Relaxed point defects in FeCo4Ga (C2/m)

Each is one defect in a periodic cell, named by the atoms that it adds and removes. Nearby atoms may have rearranged, and its site needn't be the most stable one. Unless it was free, the lattice is the bulk crystal's, which may come from another functional.

One interstitial O atom (Co48Fe12Ga12O, net moment 119.3 μB), relaxed in r2SCAN with the lattice free:
73
Lattice="-7.2427 0 -5.2985 1.7155 -8.8276 -5.3004 0 -17.6552 0" pbc="T T T"
Co -4.547 -22.073 -8.852
Co -4.547 -16.183 -8.852
Co -4.537 -24.964 -8.812
Co -4.574 -19.128 -8.847
Co -4.537 -13.293 -8.812
Co -4.571 -10.301 -8.796
Co -3.715 -20.596 -7.059
Co -3.715 -17.661 -7.059
Co -3.721 -11.762 -7.052
Co -3.721 -8.84 -7.052
Co -3.688 -14.714 -7.047
Co -3.688 -5.887 -7.047
Co -5.418 -19.128 -6.207
Co -5.401 -16.142 -6.162
Co -5.401 -4.459 -6.162
Co -0.989 -23.534 -6.15
Co -0.966 -20.586 -6.147
Co -0.966 -17.671 -6.147
Co -0.989 -14.723 -6.15
Co -5.43 -13.245 -6.131
Co -0.973 -11.787 -6.145
Co -5.444 -10.301 -6.143
Co -0.973 -8.815 -6.145
Co -5.43 -7.357 -6.131
Fe -2.757 -22.062 -5.309
Fe -2.782 -19.128 -5.311
Fe -2.757 -16.195 -5.309
Fe -2.768 -13.235 -5.304
Fe -2.743 -10.301 -5.303
Fe -2.768 -7.367 -5.304
Co -0.095 -22.073 -4.483
Co -0.08 -19.128 -4.47
Co -4.551 -17.643 -4.468
Co -0.095 -16.184 -4.483
Co -4.536 -14.707 -4.464
Co -0.123 -13.287 -4.452
Co -4.558 -11.758 -4.466
Co -4.558 -8.844 -4.466
Co -0.123 -7.315 -4.452
Co -4.536 -5.895 -4.464
Co -4.551 -2.959 -4.468
Co -0.106 -10.301 -4.406
Co -1.804 -20.59 -3.561
Co -1.804 -17.667 -3.561
Co -1.836 -14.715 -3.567
Co -1.81 -11.768 -3.554
Co -1.81 -8.834 -3.554
Co -1.836 -5.887 -3.567
Ga 0.869 -20.647 -2.696
Ga 0.869 -17.61 -2.696
Ga -3.62 -16.195 -2.657
Ga 0.859 -14.715 -2.658
Ga -3.62 -13.231 -2.657
Ga -3.62 -10.301 -2.657
Ga -3.62 -7.37 -2.657
Ga 0.859 -5.887 -2.658
Ga -3.62 -4.407 -2.657
Ga -3.62 -1.473 -2.657
Ga 0.849 -11.819 -2.619
Ga 0.849 -8.782 -2.619
Co -0.954 -19.128 -1.817
Co -0.987 -16.136 -1.801
Co -0.978 -13.246 -1.761
Co -0.951 -10.301 -1.767
Co -0.978 -7.356 -1.761
Co -0.987 -4.465 -1.801
Fe 0.001 -17.277 -0.007
Fe 0.001 -14.649 -0.007
Fe 0.001 -11.773 -0.007
Fe 0.001 -8.829 -0.007
Fe 0.001 -5.952 -0.007
Fe 0.001 -3.325 -0.007
O 0.001 -1.473 -0.007
